Relaxed point defects in CuBC4N4 (P-43m)

Each is one defect in a periodic cell, named by the atoms that it adds and removes. Nearby atoms may have rearranged, and its site needn't be the most stable one. Unless it was free, the lattice is the bulk crystal's, which may come from another functional.

Ge in place of one N atom (B8C32Cu8GeN31, charge -1), loosely relaxed in r2SCAN:
80
Lattice="10.7711 0 0 0 10.7711 0 0 0 10.7711" pbc="T T T"
Cu 0.024 5.382 0.013
Cu 5.444 10.761 0.011
N 9.441 9.435 0.874
Ge 1.273 0.789 1.058
N 6.557 1.097 1.125
N 9.668 4.305 1.134
N 4.334 4.414 1.135
N 1.132 6.529 1.103
N 6.465 6.505 1.079
N 4.378 9.598 1.128
C 8.848 8.886 1.702
C 7.218 1.77 1.796
C 9.026 3.616 1.806
C 7.076 7.141 1.826
C 1.804 7.189 1.777
C 3.671 8.973 1.8
C 3.738 3.831 1.94
C 1.925 2.055 1.993
B 8.129 2.684 2.711
B 2.728 8.08 2.703
B 7.985 8.06 2.717
B 2.834 2.931 2.872
C 9.035 1.772 3.626
C 7.203 3.59 3.62
C 3.63 7.144 3.605
C 8.905 7.184 3.636
C 1.828 8.974 3.648
C 7.113 9.014 3.603
C 3.749 2.013 3.775
C 1.909 3.834 3.774
N 9.684 1.094 4.303
N 6.528 4.255 4.287
N 4.294 6.47 4.271
N 9.571 6.531 4.32
N 6.472 9.704 4.275
N 4.366 1.239 4.379
N 1.089 4.408 4.356
N 1.158 9.603 4.353
Cu 5.391 0.004 5.396
Cu 5.387 5.355 5.387
Cu 10.651 5.425 5.402
Cu 0.027 10.761 5.4
N 1.133 1.089 6.545
N 6.504 1.08 6.52
N 4.291 4.25 6.527
N 9.594 4.315 6.512
N 1.055 6.478 6.474
N 6.505 6.466 6.494
N 9.665 9.63 6.485
N 4.292 9.67 6.47
C 1.834 7.095 7.066
C 3.622 8.969 7.101
C 1.804 1.755 7.215
C 7.137 1.802 7.166
C 3.627 3.582 7.2
C 8.948 3.626 7.18
C 7.178 7.132 7.161
C 9.003 8.953 7.153
B 2.729 8.016 7.966
B 2.722 2.671 8.127
B 8.045 2.706 8.075
B 8.097 8.041 8.072
C 1.695 8.838 8.808
C 8.92 1.729 8.931
C 3.647 7.154 8.901
C 3.652 1.764 9.028
C 1.82 3.598 9.036
C 7.157 3.608 9
C 9.004 7.127 8.986
C 7.19 8.958 8.983
N 0.842 9.383 9.37
N 9.522 0.93 9.512
N 4.325 6.516 9.587
N 4.342 1.093 9.671
N 1.151 4.292 9.677
N 6.497 4.294 9.656
N 9.67 6.464 9.663
N 6.531 9.633 9.653
Cu 10.552 10.473 10.506
Cu 5.395 5.424 10.691

Ge in place of one N atom (B8C32Cu8GeN31, charge +1, atomic moments summing to 1.3 μB), loosely relaxed in r2SCAN:
80
Lattice="10.7711 0 0 0 10.7711 0 0 0 10.7711" pbc="T T T"
Cu 10.766 5.278 0.002
Ge 0.528 1.665 1.031
N 9.53 9.599 1.028
N 6.446 1.091 1.072
N 4.43 4.337 1.141
N 9.561 4.265 1.112
N 1.144 6.384 1.095
N 6.585 6.46 1.054
N 4.257 9.61 1.086
C 7.085 1.767 1.762
C 8.872 3.616 1.783
C 1.802 7.069 1.757
C 7.223 7.083 1.79
C 3.595 8.933 1.753
C 8.95 8.931 1.77
C 1.953 2.135 2.027
C 3.848 3.764 1.962
B 7.977 2.676 2.694
B 2.687 8.018 2.668
B 8.103 7.995 2.72
B 2.952 2.925 2.938
C 1.747 8.939 3.545
C 8.926 1.759 3.573
C 7.085 3.573 3.626
C 3.603 7.148 3.616
C 9.072 7.134 3.611
C 7.178 8.879 3.632
C 3.772 1.849 3.725
C 2.092 3.839 3.886
N 9.619 1.085 4.214
N 1.069 9.618 4.194
N 4.314 0.977 4.26
N 6.443 4.262 4.299
N 4.276 6.508 4.308
N 9.784 6.521 4.285
N 6.499 9.533 4.302
N 1.336 4.459 4.508
Cu 10.758 10.759 5.3
Cu 5.376 5.391 5.405
Cu 5.379 10.63 5.378
Cu 0.091 5.49 5.491
N 1.11 1.077 6.422
N 6.45 1.085 6.364
N 9.657 9.628 6.441
N 4.266 4.289 6.524
N 9.695 4.326 6.478
N 6.506 6.497 6.493
N 4.279 9.626 6.549
N 1.007 6.647 6.696
C 7.062 1.864 6.961
C 1.786 1.737 7.091
C 8.952 3.656 7.058
C 9.016 8.961 7.139
C 3.595 3.593 7.161
C 7.189 7.149 7.163
C 3.595 9.024 7.26
C 1.703 7.297 7.352
B 7.963 2.757 7.884
B 2.691 2.635 8.028
B 8.117 8.048 8.075
B 2.685 8.174 8.217
C 8.786 1.719 8.739
C 7.088 3.657 8.828
C 3.609 1.715 8.93
C 1.749 3.498 8.969
C 9.029 7.113 8.977
C 7.207 8.952 9.005
C 3.586 7.245 9.108
C 1.82 9.138 9.12
N 9.354 0.911 9.339
N 6.46 4.325 9.532
N 4.272 1.046 9.605
N 9.684 6.42 9.635
N 1.063 4.116 9.671
N 4.276 6.555 9.729
N 6.525 9.614 9.668
N 1.129 9.822 9.744
Cu 10.45 10.692 10.57
Cu 5.439 5.404 10.71
Cu 5.376 10.724 10.751

Ge in place of one N atom (B8C32Cu8GeN31, atomic moments summing to 0.5 μB), loosely relaxed in r2SCAN:
80
Lattice="10.7711 0 0 0 10.7711 0 0 0 10.7711" pbc="T T T"
Cu 10.758 5.305 0.005
N 9.485 9.562 0.966
N 6.449 1.096 1.076
Ge 0.665 1.488 1.122
N 9.518 4.32 1.098
N 1.128 6.401 1.109
N 6.584 6.441 1.056
N 4.275 9.599 1.084
N 4.443 4.365 1.164
C 8.924 8.909 1.737
C 7.088 1.777 1.762
C 8.857 3.646 1.771
C 1.79 7.085 1.769
C 7.217 7.065 1.794
C 3.603 8.935 1.754
C 2.042 2.104 2.023
C 3.864 3.794 1.988
B 7.981 2.698 2.685
B 2.682 8.034 2.67
B 8.098 7.988 2.71
B 2.973 2.937 2.955
C 1.748 8.965 3.544
C 8.92 1.789 3.58
C 7.077 3.587 3.619
C 9.066 7.135 3.602
C 3.593 7.163 3.624
C 7.172 8.874 3.618
C 3.827 1.902 3.768
C 2.097 3.848 3.898
N 9.601 1.114 4.233
N 1.071 9.646 4.192
N 4.37 1.031 4.302
N 6.434 4.267 4.3
N 4.265 6.522 4.316
N 9.765 6.516 4.286
N 6.486 9.519 4.29
N 1.338 4.466 4.517
Cu 10.756 0.005 5.301
Cu 5.365 5.393 5.412
Cu 5.393 10.607 5.385
Cu 0.042 5.482 5.484
N 6.477 1.05 6.382
N 1.1 1.1 6.427
N 9.651 9.647 6.432
N 4.249 4.302 6.546
N 9.665 4.328 6.466
N 6.505 6.495 6.497
N 4.289 9.606 6.536
N 1.043 6.597 6.656
C 7.082 1.832 6.982
C 1.77 1.756 7.107
C 8.941 3.648 7.059
C 9.007 8.98 7.126
C 3.577 3.609 7.186
C 7.192 7.153 7.157
C 3.605 9.005 7.249
C 1.75 7.24 7.307
B 7.971 2.744 7.898
B 2.672 2.648 8.053
B 8.116 8.063 8.063
B 2.693 8.139 8.187
C 8.801 1.733 8.774
C 7.084 3.64 8.831
C 3.598 1.72 8.94
C 1.733 3.508 8.996
C 9.042 7.142 8.961
C 7.199 8.963 8.989
C 3.601 7.234 9.096
C 1.765 9.066 9.055
N 9.368 0.932 9.385
N 6.448 4.308 9.529
N 4.273 1.047 9.598
N 9.708 6.457 9.617
N 1.013 9.714 9.646
N 1.046 4.134 9.689
N 4.293 6.547 9.718
N 6.513 9.619 9.653
Cu 10.46 10.696 10.583
Cu 5.453 5.402 10.695
Cu 5.375 10.73 10.749

Si in place of one N atom (B8C32Cu8N31Si, charge -1), loosely relaxed in r2SCAN:
80
Lattice="10.7711 0 0 0 10.7711 0 0 0 10.7711" pbc="T T T"
Cu 5.396 0.005 0.007
Cu 0.004 5.471 0.051
N 9.417 9.431 0.874
N 6.545 6.397 0.986
Si 0.975 1.103 1.117
N 6.562 1.115 1.09
N 4.402 4.339 1.108
N 9.647 4.359 1.145
N 4.322 9.667 1.145
N 1.103 6.586 1.163
C 8.854 8.82 1.679
C 7.223 1.785 1.767
C 9.014 3.651 1.807
C 7.147 7.012 1.758
C 1.775 7.249 1.835
C 3.63 9.042 1.83
C 3.814 3.759 1.92
C 1.99 2.001 1.995
B 8.115 2.706 2.702
B 8.021 7.937 2.677
B 2.703 8.15 2.747
B 2.909 2.869 2.862
C 9.01 1.807 3.647
C 7.177 3.606 3.607
C 8.968 7.084 3.593
C 3.615 7.21 3.634
C 7.109 8.849 3.576
C 3.817 1.926 3.747
C 1.804 9.055 3.683
C 2.016 3.789 3.785
N 6.447 9.518 4.25
N 4.406 1.113 4.324
N 6.505 4.272 4.276
N 4.287 6.522 4.279
N 9.655 6.462 4.286
N 9.644 1.147 4.357
N 1.238 4.396 4.395
N 1.134 9.698 4.375
Cu 5.38 5.378 5.378
Cu 10.755 5.396 5.404
Cu 5.398 10.642 5.365
Cu 0.008 0.054 5.467
N 6.541 0.985 6.407
N 4.284 4.288 6.528
N 9.669 4.271 6.482
N 1.046 6.519 6.528
N 6.512 6.492 6.464
N 4.283 9.623 6.496
N 9.646 9.677 6.515
N 1.103 1.162 6.595
C 7.148 1.752 7.023
C 8.977 3.579 7.099
C 7.168 7.163 7.143
C 3.614 3.641 7.216
C 1.778 7.154 7.158
C 3.596 8.979 7.168
C 8.973 9 7.171
C 1.774 1.834 7.259
B 8.025 2.667 7.948
B 2.69 8.062 8.058
B 8.062 8.079 8.072
B 2.703 2.749 8.157
C 8.854 1.671 8.831
C 7.111 3.567 8.855
C 1.698 8.922 8.913
C 3.598 7.174 8.976
C 8.972 7.178 8.995
C 7.13 8.978 8.973
C 3.63 1.833 9.05
C 1.809 3.686 9.067
N 9.42 0.869 9.442
N 6.449 4.244 9.52
N 0.882 9.502 9.492
N 4.288 6.501 9.616
N 6.462 9.647 9.641
N 4.321 1.148 9.677
N 1.141 4.379 9.711
N 9.647 6.526 9.674
Cu 5.4 5.369 10.631
Cu 10.517 10.587 10.593

Si in place of one N atom (B8C32Cu8N31Si, charge +1), loosely relaxed in r2SCAN:
80
Lattice="10.7711 0 0 0 10.7711 0 0 0 10.7711" pbc="T T T"
Cu 5.47 0.011 0.008
Cu 9.501 0.148 0.196
Si 0.965 0.474 0.504
N 4.207 4.122 0.941
N 6.64 1.102 1.087
N 9.759 4.318 1.091
N 1.17 6.592 1.125
N 4.398 9.654 1.149
N 9.045 9.488 1.228
N 6.405 6.273 1.281
C 2.016 1.417 1.402
C 3.557 3.427 1.603
C 7.299 1.779 1.759
C 9.101 3.632 1.756
C 1.851 7.234 1.809
C 3.73 9.001 1.835
C 8.639 8.731 2.001
C 7.031 6.839 2.073
B 2.628 2.448 2.44
B 8.2 2.707 2.678
B 2.786 8.107 2.742
B 7.918 7.749 3.009
C 3.557 1.615 3.423
C 1.715 3.383 3.372
C 9.106 1.79 3.599
C 7.258 3.592 3.586
C 3.672 7.161 3.642
C 1.88 9.01 3.669
C 9.022 6.949 3.794
C 7.029 8.679 3.927
N 4.203 0.954 4.123
N 1.245 4.133 4.127
N 9.765 1.125 4.283
N 6.576 4.249 4.252
N 9.894 6.409 4.331
N 4.342 6.471 4.286
N 1.205 9.664 4.345
N 6.391 9.454 4.505
Cu 0.095 0.019 5.419
Cu 0.397 5.368 5.383
Cu 5.479 5.365 5.364
Cu 5.283 10.766 5.382
N 6.399 1.273 6.279
N 9.904 4.302 6.437
N 4.343 4.275 6.458
N 6.584 6.464 6.469
N 9.717 9.689 6.509
N 1.165 1.13 6.578
N 1.26 6.6 6.614
N 4.184 9.794 6.622
C 7.04 2.046 6.854
C 9.035 3.758 6.975
C 3.671 3.634 7.15
C 7.236 7.145 7.141
C 9.034 9.003 7.147
C 1.842 1.813 7.225
C 3.529 9.155 7.331
C 1.703 7.361 7.371
B 7.934 2.965 7.775
B 2.779 2.745 8.099
B 8.12 8.079 8.05
B 2.629 8.276 8.285
C 7.045 3.888 8.701
C 8.65 1.954 8.761
C 3.72 1.842 9.002
C 1.879 3.683 9
C 9.032 7.188 8.987
C 7.177 8.969 8.956
C 3.541 7.331 9.16
C 1.942 9.315 9.318
N 9.054 1.194 9.532
N 6.408 4.476 9.469
N 6.517 9.639 9.632
N 4.389 1.157 9.655
N 1.209 4.367 9.651
N 9.716 6.553 9.674
N 4.203 6.624 9.795
N 1.675 10.12 10.117
Cu 5.295 5.379 10.763
Cu 0.097 5.465 10.768

Si in place of one N atom (B8C32Cu8N31Si, atomic moments summing to 0.5 μB), loosely relaxed in r2SCAN:
80
Lattice="10.7711 0 0 0 10.7711 0 0 0 10.7711" pbc="T T T"
Cu 5.392 0 0.001
Cu 10.767 5.422 0.011
N 9.475 9.483 0.923
N 6.517 6.409 1.016
Si 1.001 1.133 1.128
N 6.525 1.115 1.094
N 4.372 4.319 1.116
N 9.634 4.33 1.118
N 1.101 6.539 1.14
N 4.31 9.647 1.119
C 8.882 8.854 1.689
C 7.183 1.789 1.77
C 8.979 3.646 1.784
C 7.142 7.044 1.753
C 1.776 7.199 1.811
C 3.633 8.997 1.797
C 3.799 3.756 1.95
C 2.022 2.032 2.075
B 8.08 2.713 2.691
B 8.028 7.961 2.667
B 2.705 8.106 2.716
B 2.94 2.914 2.957
C 9.001 1.807 3.605
C 7.158 3.611 3.605
C 8.972 7.097 3.577
C 3.609 7.188 3.627
C 7.128 8.883 3.567
C 1.802 9.041 3.617
C 3.838 1.95 3.815
C 2.037 3.83 3.863
N 6.473 9.551 4.248
N 9.667 1.141 4.279
N 6.488 4.277 4.274
N 4.28 6.51 4.282
N 9.653 6.468 4.269
N 1.13 9.716 4.277
N 4.424 1.13 4.383
N 1.244 4.428 4.457
Cu 0.004 0.032 5.392
Cu 5.38 5.382 5.383
Cu 10.73 5.426 5.426
Cu 5.436 10.65 5.391
N 6.558 0.975 6.461
N 1.107 1.144 6.531
N 4.284 4.289 6.526
N 9.648 4.285 6.488
N 6.508 6.503 6.466
N 1.01 6.556 6.548
N 4.296 9.611 6.494
N 9.652 9.675 6.472
C 7.163 1.744 7.077
C 8.969 3.594 7.119
C 7.171 7.173 7.139
C 8.985 9.005 7.141
C 1.779 1.812 7.198
C 3.613 3.631 7.203
C 1.759 7.177 7.173
C 3.609 8.969 7.168
B 8.032 2.681 7.985
B 2.697 2.721 8.115
B 2.694 8.066 8.068
B 8.076 8.09 8.057
C 8.89 1.709 8.88
C 7.115 3.573 8.895
C 1.73 8.95 8.942
C 3.605 1.803 9.03
C 1.784 3.629 9.035
C 3.593 7.161 8.983
C 8.991 7.181 8.974
C 7.15 8.995 8.966
N 9.473 0.928 9.499
N 0.946 9.55 9.541
N 6.447 4.242 9.562
N 4.27 6.484 9.631
N 9.664 6.52 9.646
N 6.479 9.661 9.635
N 4.269 1.126 9.696
N 1.113 4.292 9.708
Cu 10.573 10.627 10.64
Cu 5.388 5.365 10.667

Zn in place of one B atom (B7C32Cu8N32Zn, charge -1), loosely relaxed in r2SCAN:
80
Lattice="10.7711 0 0 0 10.7711 0 0 0 10.7711" pbc="T T T"
Cu 5.384 0.005 0.007
Cu 0 5.387 0.006
N 0.884 0.887 0.893
N 4.508 4.444 0.87
N 6.598 6.596 0.988
N 9.535 9.539 0.962
N 6.513 1.103 1.113
N 9.653 4.279 1.11
N 1.109 6.504 1.11
N 4.282 9.651 1.112
C 3.807 3.797 1.527
C 1.545 1.564 1.561
C 7.172 1.777 1.785
C 8.992 3.606 1.781
C 1.781 7.165 1.782
C 7.193 7.196 1.774
C 8.939 8.948 1.754
C 3.609 8.991 1.784
Zn 2.681 2.69 2.665
B 8.079 2.696 2.695
B 2.689 8.083 2.693
B 8.068 8.081 2.709
C 8.987 1.777 3.604
C 7.162 3.607 3.604
C 3.608 7.167 3.595
C 8.957 7.199 3.632
C 1.777 8.991 3.609
C 7.191 8.963 3.643
C 3.815 1.57 3.789
C 1.586 3.813 3.821
N 9.647 1.104 4.276
N 6.502 4.281 4.276
N 4.282 6.505 4.265
N 1.104 9.651 4.281
N 9.565 6.597 4.406
N 6.588 9.567 4.421
N 4.469 0.911 4.482
N 0.92 4.482 4.492
Cu 0 0.004 5.383
Cu 5.381 5.386 5.383
Cu 10.595 5.569 5.566
Cu 5.552 10.596 5.575
N 1.115 1.109 6.497
N 4.279 4.272 6.503
N 6.506 6.501 6.485
N 9.658 9.653 6.485
N 6.593 0.982 6.598
N 9.566 4.404 6.59
N 0.984 6.594 6.599
N 4.406 9.556 6.609
C 1.787 1.782 7.158
C 7.199 1.762 7.195
C 3.607 3.6 7.164
C 8.968 3.616 7.186
C 1.768 7.19 7.2
C 7.173 7.168 7.157
C 3.628 8.951 7.21
C 8.99 8.986 7.156
B 2.689 2.695 8.082
B 8.083 2.694 8.072
B 2.691 8.073 8.087
B 8.078 8.081 8.082
C 8.96 1.748 8.941
C 7.212 3.639 8.947
C 3.604 1.781 8.992
C 1.778 3.607 9
C 3.632 7.193 8.96
C 8.989 7.167 8.999
C 1.753 8.953 8.96
C 7.165 8.989 9.006
N 9.556 0.962 9.54
N 6.621 4.432 9.543
N 4.413 6.593 9.561
N 0.965 9.551 9.555
N 4.275 1.108 9.654
N 1.105 4.278 9.662
N 9.657 6.499 9.67
N 6.497 9.657 9.677
Cu 5.585 5.568 10.582
Cu 10.566 10.567 10.576

Hg in place of one B atom (B7C32Cu8HgN32, charge -1), loosely relaxed in r2SCAN:
80
Lattice="10.7711 0 0 0 10.7711 0 0 0 10.7711" pbc="T T T"
Cu 0.011 5.377 0.043
N 4.222 4.266 0.082
Cu 10.457 10.588 0.198
C 3.632 3.724 0.922
N 6.395 6.25 0.885
N 9.333 9.337 1.023
N 6.501 1.139 1.057
N 1.156 6.498 1.118
N 4.246 9.713 1.136
N 9.7 4.257 1.182
N 0.503 0.861 1.553
C 6.993 6.806 1.703
C 8.728 8.644 1.723
C 7.164 1.786 1.751
C 9.033 3.568 1.832
C 1.808 7.172 1.798
C 3.572 9.055 1.81
C 1.223 1.562 2.133
B 7.885 7.691 2.635
B 8.065 2.669 2.704
Hg 2.835 2.882 2.694
B 2.688 8.111 2.721
C 7.146 3.611 3.58
C 8.848 6.875 3.562
C 3.641 7.229 3.624
C 7.05 8.566 3.629
C 1.748 8.994 3.635
C 4.321 1.693 3.682
C 8.921 1.745 3.658
C 2.045 4.346 4.012
N 6.498 4.31 4.237
N 4.998 0.977 4.293
N 4.34 6.584 4.283
N 1.067 9.644 4.309
N 9.559 1.084 4.361
N 9.52 6.424 4.388
N 6.545 9.194 4.459
N 1.408 5.024 4.705
Cu 10.759 0.008 5.416
Cu 5.407 5.411 5.376
Cu 5.69 10.473 5.541
Cu 10.679 5.705 5.682
N 1.121 1.164 6.467
N 4.311 4.329 6.511
N 9.844 4.253 6.545
N 6.555 6.503 6.483
N 4.237 9.794 6.523
N 6.835 0.735 6.619
N 9.686 9.69 6.602
N 0.721 6.94 6.867
C 7.447 1.56 7.15
C 1.796 1.845 7.117
C 9.238 3.438 7.097
C 3.634 3.665 7.175
C 7.203 7.165 7.177
C 3.439 9.288 7.19
C 9.016 9.007 7.255
C 1.537 7.56 7.403
B 8.286 2.575 7.988
B 2.7 2.742 8.056
B 8.084 8.071 8.123
B 2.591 8.42 8.178
C 7.351 3.607 8.698
C 3.621 7.469 8.875
C 9.074 1.738 9.048
C 3.583 1.79 8.963
C 1.754 3.626 8.967
C 7.139 8.967 9.017
C 8.974 7.157 9.057
N 6.709 4.441 9.177
C 1.796 9.261 9.227
N 4.462 6.795 9.295
N 4.241 1.083 9.603
N 1.056 4.273 9.627
N 9.628 6.493 9.743
N 6.46 9.634 9.677
N 9.575 1.017 9.799
N 1.063 9.792 9.948
Cu 5.518 5.503 10.156
Cu 5.364 0.013 10.763

Hg in place of one B atom (B7C32Cu8HgN32, charge +1), loosely relaxed in r2SCAN:
80
Lattice="10.7711 0 0 0 10.7711 0 0 0 10.7711" pbc="T T T"
Cu 0.197 0.258 0.301
N 4.309 4.708 0.475
C 3.905 3.688 0.85
N 6.467 1.065 1.036
N 6.629 6.793 1.029
N 4.188 9.613 1.04
N 9.533 4.295 1.099
N 1.077 6.417 1.107
N 9.785 9.805 1.276
C 0.877 1.453 1.493
C 7.131 1.731 1.716
C 3.536 8.94 1.721
C 8.879 3.614 1.772
C 1.738 7.098 1.771
C 7.292 7.345 1.8
C 9.132 9.109 1.929
Hg 3.862 2.053 2
N 0.906 2.293 2.336
B 7.987 2.664 2.669
B 2.637 8.041 2.668
B 8.23 8.133 2.79
N 0.997 3.175 3.218
C 4.003 0.888 3.609
C 8.865 1.745 3.611
C 7.036 3.552 3.563
C 9.144 7.121 3.594
C 3.565 7.168 3.606
C 1.715 8.972 3.56
C 7.373 8.938 3.84
C 0.906 4.011 4.061
N 6.37 4.223 4.234
N 9.787 6.397 4.226
N 1.037 9.65 4.213
N 9.518 1.064 4.285
N 4.238 6.52 4.29
N 4.42 0.525 4.627
N 6.762 9.479 4.662
Cu 0.194 5.193 5.242
Cu 10.697 10.758 5.345
Cu 5.358 5.385 5.381
Cu 5.675 10.479 5.867
N 1.052 1.129 6.41
N 9.786 4.213 6.461
N 4.22 4.303 6.501
N 1.074 6.435 6.458
N 6.522 6.46 6.453
N 9.677 9.621 6.508
N 6.662 1 6.812
N 4.353 9.504 6.825
C 1.714 1.796 7.088
C 3.537 3.628 7.149
C 7.159 7.142 7.139
C 9.144 3.583 7.186
C 1.567 7.185 7.186
C 8.975 8.977 7.167
C 3.407 9.01 7.273
C 7.308 1.772 7.383
B 2.614 2.695 8.028
B 2.402 8.144 8.122
B 8.04 8.071 8.064
B 8.227 2.769 8.185
C 3.524 1.756 8.922
C 1.686 3.575 8.963
C 7.359 3.812 8.987
C 8.961 7.175 8.986
C 3.444 7.318 8.967
C 7.106 8.981 8.963
C 1.562 9.082 9.08
C 9.132 1.918 9.167
N 6.737 4.631 9.519
N 4.395 6.879 9.459
N 4.185 1.085 9.597
N 9.654 6.517 9.64
N 6.434 9.651 9.624
N 1.005 4.213 9.651
N 1.08 9.812 9.837
N 9.786 1.263 9.859
Cu 5.665 5.878 10.472
Cu 5.291 10.76 10.724
Cu 10.687 5.358 10.766

Mg in place of one B atom (B7C32Cu8MgN32, charge -1), loosely relaxed in r2SCAN:
80
Lattice="10.7711 0 0 0 10.7711 0 0 0 10.7711" pbc="T T T"
N 4.584 4.159 0.394
N 9.276 9.406 0.902
N 0.301 1.02 1.069
N 6.508 1.075 1.103
C 3.919 3.471 1.051
N 9.605 4.3 1.074
N 1.149 6.432 1.128
N 4.24 9.613 1.053
N 6.357 6.558 1.246
C 1.063 1.645 1.683
C 3.58 8.964 1.747
C 7.174 1.751 1.767
C 8.971 3.61 1.755
C 1.811 7.095 1.81
C 8.779 8.831 1.773
C 7 7.123 2.024
Mg 2.755 2.531 2.527
B 8.081 2.677 2.673
B 2.707 8.051 2.697
B 8.043 7.958 2.842
C 3.917 1.086 3.507
C 8.987 1.78 3.611
C 7.161 3.587 3.583
C 9.053 7.012 3.569
C 3.661 7.195 3.628
C 1.771 8.961 3.592
C 2.144 3.955 3.925
C 7.37 8.842 3.942
N 4.58 0.436 4.203
N 9.764 6.371 4.219
N 1.081 9.622 4.247
N 9.623 1.108 4.307
N 6.508 4.259 4.264
N 4.365 6.557 4.291
N 1.512 4.64 4.619
N 6.884 9.451 4.798
Cu 0.019 0.005 5.369
Cu 5.448 5.397 5.392
Cu 0.068 5.496 5.491
Cu 5.608 10.554 5.677
N 1.158 1.129 6.439
N 9.792 4.208 6.385
N 6.581 6.499 6.495
N 9.724 9.676 6.53
N 6.379 1.232 6.596
N 4.351 4.313 6.554
N 0.842 6.728 6.699
N 4.391 9.586 6.731
C 9.07 3.568 7.022
C 1.822 1.808 7.102
C 7.018 2.023 7.147
C 3.662 3.64 7.196
C 7.234 7.177 7.168
C 9.039 9.021 7.195
C 1.617 7.33 7.311
C 3.547 9.042 7.301
B 8.057 2.853 7.973
B 2.721 2.699 8.053
B 8.125 8.1 8.092
B 2.58 8.193 8.188
C 7.384 3.962 8.843
C 8.787 1.797 8.865
C 3.603 1.749 8.958
C 1.785 3.585 8.97
C 9.054 7.203 8.999
C 3.532 7.295 9.042
C 7.192 8.992 9
C 1.667 9.094 9.082
N 9.282 0.927 9.443
N 6.898 4.821 9.447
N 4.261 1.057 9.613
N 1.097 4.24 9.634
N 4.371 6.72 9.593
N 9.741 6.54 9.652
N 6.509 9.646 9.668
N 0.87 9.688 9.674
Cu 5.593 5.662 10.548
Cu 10.275 10.586 10.594
Cu 0.015 5.368 10.766
Cu 5.377 10.761 10.765

Cd in place of one B atom (B7C32CdCu8N32, charge -1), loosely relaxed in r2SCAN:
80
Lattice="10.7711 0 0 0 10.7711 0 0 0 10.7711" pbc="T T T"
Cu 10.725 5.383 0.048
N 4.439 4.26 0.564
N 9.548 9.359 0.873
C 3.697 3.468 0.974
N 6.487 1.126 1.107
N 1.103 6.507 1.111
N 4.249 9.618 1.059
N 9.532 4.423 1.217
N 6.607 6.431 1.222
C 0.626 1.346 1.339
N 10.22 1.349 1.345
C 9.012 8.781 1.719
C 7.143 1.797 1.786
C 1.756 7.174 1.796
C 3.572 8.988 1.757
C 8.896 3.707 1.868
C 7.26 7.027 1.967
Cd 2.483 2.121 2.119
B 7.998 2.735 2.739
B 2.648 8.114 2.702
B 8.22 7.949 2.795
C 3.72 0.972 3.439
N 1.76 3.577 3.614
C 7.029 3.617 3.626
C 1.712 9.046 3.577
C 8.892 1.854 3.707
C 9.203 7.124 3.698
C 3.554 7.234 3.651
C 7.399 8.88 3.754
N 4.465 0.56 4.227
N 1.023 9.715 4.226
N 6.361 4.285 4.295
N 4.222 6.577 4.332
N 9.529 1.203 4.423
C 1.299 4.334 4.363
N 9.905 6.569 4.43
N 6.811 9.509 4.527
Cu 10.736 0.038 5.384
Cu 5.292 5.415 5.42
Cu 0.324 5.472 5.478
Cu 5.667 10.624 5.537
N 6.597 1.211 6.441
N 1.105 1.117 6.501
N 6.489 6.496 6.512
N 9.672 9.655 6.514
N 4.217 4.343 6.591
N 9.886 4.434 6.57
N 1.221 6.663 6.67
N 4.536 9.669 6.716
C 7.245 1.959 7.039
C 9.181 3.703 7.124
C 1.757 1.799 7.172
C 3.549 3.662 7.247
C 7.156 7.168 7.179
C 8.991 8.988 7.173
C 1.867 7.345 7.346
C 3.741 9.108 7.342
B 8.202 2.8 7.953
B 2.641 2.706 8.118
B 8.071 8.083 8.086
B 2.787 8.251 8.245
C 9.005 1.734 8.786
C 7.381 3.763 8.882
C 3.563 1.763 8.996
C 1.697 3.572 9.05
C 8.984 7.178 9.006
C 7.172 9.005 8.998
C 3.749 7.359 9.106
C 1.905 9.168 9.163
N 9.551 0.892 9.362
N 6.795 4.536 9.512
N 4.24 1.067 9.628
N 1.003 4.215 9.72
N 9.661 6.523 9.68
N 4.544 6.74 9.673
N 6.517 9.68 9.672
N 1.215 9.823 9.821
Cu 5.661 5.555 10.634
Cu 10.576 10.683 10.681
Cu 5.378 0.003 10.77

Cd in place of one B atom (B7C32CdCu8N32, charge +1), loosely relaxed in r2SCAN:
80
Lattice="10.7711 0 0 0 10.7711 0 0 0 10.7711" pbc="T T T"
Cu 0.208 0.255 0.261
N 4.417 4.596 0.749
C 3.915 3.573 0.98
N 4.144 9.608 1.041
N 6.385 1.096 1.104
N 9.548 4.235 1.062
N 1.061 6.387 1.084
N 6.622 6.868 1.061
N 9.806 9.852 1.3
C 0.98 1.433 1.446
Cd 3.75 1.55 1.595
C 8.879 3.585 1.75
C 3.507 8.909 1.711
C 7.068 1.759 1.765
C 1.724 7.056 1.758
C 7.284 7.422 1.834
C 9.148 9.175 1.969
N 0.995 2.274 2.289
B 7.976 2.682 2.682
B 2.624 7.992 2.656
B 8.226 8.209 2.827
N 1.053 3.161 3.167
C 1.706 8.933 3.54
C 3.906 0.957 3.625
C 8.875 1.754 3.593
C 7.073 3.598 3.588
C 3.569 7.131 3.579
C 9.134 7.18 3.62
C 7.358 9.03 3.861
C 0.901 3.998 4.002
N 9.542 1.07 4.25
N 9.781 6.431 4.218
N 1.03 9.614 4.191
N 6.433 4.282 4.269
N 4.258 6.506 4.269
N 4.42 0.751 4.647
N 6.725 9.586 4.657
Cu 0.187 5.187 5.184
Cu 10.702 10.742 5.305
Cu 5.368 5.404 5.393
Cu 5.623 10.584 5.872
N 1.064 1.102 6.384
N 9.785 4.225 6.435
N 1.118 6.403 6.395
N 4.253 4.294 6.497
N 6.494 6.506 6.49
N 9.656 9.638 6.495
N 4.335 9.541 6.8
N 6.653 1.041 6.889
C 1.731 1.774 7.051
C 3.569 3.602 7.124
C 1.608 7.143 7.136
C 9.14 3.627 7.186
C 7.142 7.182 7.171
C 8.969 9.006 7.18
C 3.434 8.982 7.266
C 7.306 1.826 7.437
B 2.632 2.672 7.986
B 2.426 8.096 8.096
B 8.05 8.094 8.087
B 8.235 2.834 8.218
C 3.523 1.725 8.894
C 1.711 3.549 8.93
C 7.359 3.866 9.033
C 8.967 7.18 8.997
C 3.417 7.259 8.994
C 1.557 9.045 9.029
C 7.129 9.003 9
C 9.156 1.985 9.193
N 4.163 1.053 9.588
N 1.03 4.193 9.612
N 6.721 4.658 9.588
N 9.65 6.493 9.631
N 4.309 6.784 9.559
N 6.451 9.663 9.665
N 1.053 9.783 9.764
N 9.809 1.313 9.871
Cu 5.596 5.851 10.596
Cu 10.695 5.304 10.732
Cu 5.286 10.748 10.74
